Relaxed structures: GaP0.9375Sb0.0625/Zn0.875Mg0.125S on GaP0.9375Sb0.0625(110)

Each layer is strained to the substrate's lattice, and an alloy is one quasirandom cell.

Bulk Zn0.875Mg0.125S, strained in its (110) plane (2 Mg, 16 S and 14 Zn atoms), relaxed in r2SCAN+rVV10:
32
Lattice="7.7457 0 0 0 10.954 0 0 0 7.5701" pbc="T T T"
S 5.815 4.131 0.946
S 1.939 9.597 0.945
Zn 0.01 0.011 0.956
Zn 3.865 0.021 0.952
S 1.93 4.117 0.954
Zn 0.009 5.444 0.956
Zn 3.863 5.447 0.955
S 5.808 9.65 1
S 0.007 1.398 2.842
S 3.869 1.453 2.787
Zn 1.927 2.746 2.832
Zn 5.821 2.75 2.831
S 7.742 6.837 2.83
S 3.874 6.851 2.837
Zn 1.925 8.185 2.827
Zn 5.817 8.194 2.832
Zn 0.004 0.005 4.724
Mg 3.851 0.002 4.713
S 1.936 4.105 4.724
S 5.811 4.12 4.73
Zn 0.01 5.447 4.718
Zn 3.864 5.448 4.722
S 1.873 9.541 4.732
S 5.858 9.594 4.689
S 0.002 1.386 6.623
Zn 1.927 2.748 6.633
Zn 5.818 2.747 6.631
S 0.064 6.782 6.629
S 3.821 6.802 6.625
Zn 1.931 8.183 6.635
Mg 5.831 8.177 6.645
S 3.871 1.437 6.668

A superlattice of the two layers (32 Ga, 4 Mg, 30 P, 32 S, 2 Sb and 28 Zn atoms), relaxed in r2SCAN:
128
Lattice="7.7457 0 0 0 10.954 0 0 0 30.6288" pbc="T T T"
P 1.933 4.124 0.942
P 5.805 9.681 0.924
P 5.813 4.151 0.978
Ga 0.026 5.444 1.039
Ga 3.848 5.442 1.025
P 1.938 9.641 0.971
Ga 0.003 0.023 1.056
Ga 3.868 0.03 1.085
Ga 5.808 8.2 2.732
P 0.028 1.505 2.896
P 3.845 1.507 2.919
Ga 5.81 2.833 2.93
Ga 1.937 2.875 2.904
P 0.023 6.902 2.874
P 3.85 6.897 2.867
Ga 1.937 8.309 2.907
Ga 0.123 0.188 4.841
Ga 3.878 5.564 4.838
Ga 7.742 5.566 4.841
Sb 5.809 9.651 4.83
Ga 3.751 0.187 4.856
P 1.936 4.209 4.855
P 5.81 4.197 4.859
P 1.937 9.668 4.856
P 0.022 1.487 6.797
P 3.852 1.49 6.804
Ga 5.811 2.826 6.788
Ga 1.936 2.857 6.804
P 0.022 6.899 6.8
P 3.852 6.898 6.798
Ga 1.936 8.3 6.794
Ga 5.81 8.19 6.911
Ga 0.006 0.081 8.71
Ga 3.867 0.081 8.711
P 1.936 4.195 8.719
P 5.81 4.194 8.718
Ga 0.021 5.531 8.711
Ga 3.853 5.531 8.711
P 1.937 9.67 8.72
P 5.809 9.666 8.726
Ga 5.81 8.196 10.548
P 0.022 1.489 10.619
P 3.852 1.492 10.614
Ga 5.81 2.827 10.649
Ga 1.936 2.856 10.632
P 0.021 6.899 10.622
P 3.852 6.899 10.624
Ga 1.936 8.302 10.648
Ga 0.129 0.21 12.582
Ga 3.744 0.211 12.571
P 1.936 4.205 12.587
P 5.81 4.201 12.581
Ga -0.001 5.567 12.578
Ga 3.874 5.565 12.581
P 1.937 9.681 12.587
Sb 5.809 9.681 12.623
Ga 5.81 2.757 14.446
P 3.845 1.466 14.536
Ga 1.936 2.813 14.495
Ga 1.937 8.232 14.463
P 0.027 1.465 14.552
P 3.843 6.849 14.558
P 0.03 6.852 14.553
Ga 5.809 8.107 14.622
Zn 3.874 10.94 16.344
S 5.812 4.075 16.419
Zn 0.011 5.446 16.394
Zn 3.863 5.449 16.408
S 1.936 9.54 16.432
Zn 7.744 10.94 16.369
S 1.934 4.084 16.47
S 5.809 9.535 16.488
S 0 1.303 18.326
S 3.874 1.348 18.26
Zn 1.929 2.639 18.308
Zn 5.817 2.657 18.297
S 7.742 6.754 18.338
Zn 1.923 8.098 18.311
Zn 5.819 8.102 18.34
S 3.874 6.775 18.351
S 1.936 4.011 20.2
S 5.809 4.03 20.201
Zn 0.011 5.357 20.211
Zn 3.861 5.36 20.214
S 1.879 9.464 20.21
S 5.859 9.52 20.176
Zn 0.006 10.878 20.212
Mg 3.858 10.874 20.202
S 0.002 1.304 22.113
Zn 1.929 2.662 22.115
Zn 5.817 2.663 22.11
S 0.057 6.702 22.119
S 3.819 6.719 22.116
Zn 1.927 8.103 22.116
Mg 5.822 8.092 22.114
S 3.871 1.35 22.155
S 1.931 4.032 24.005
S 5.814 4.047 24
Zn 0.01 5.362 24.018
Zn 3.863 5.366 24.018
S 1.938 9.515 23.999
S 5.807 9.567 24.028
Zn 0.008 10.884 24.017
Zn 3.864 10.892 24.017
S 0.007 1.316 25.905
S 3.869 1.36 25.864
Zn 1.93 2.658 25.88
Zn 5.817 2.665 25.887
S 3.874 6.769 25.9
S 7.745 6.754 25.895
Zn 1.927 8.107 25.883
Zn 5.819 8.11 25.851
S 5.858 9.519 27.687
S 1.937 4.011 27.771
S 5.81 4.031 27.786
Zn 0.013 5.35 27.777
Zn 3.861 5.353 27.775
S 1.88 9.46 27.783
Zn 0.007 10.868 27.781
Mg 3.858 10.869 27.798
Mg 5.824 8.122 29.634
S 7.743 1.316 29.685
Zn 1.926 2.712 29.736
S 0.069 6.724 29.688
S 3.81 6.74 29.677
S 3.875 1.364 29.759
Zn 5.819 2.733 29.76
Zn 1.929 8.192 29.761
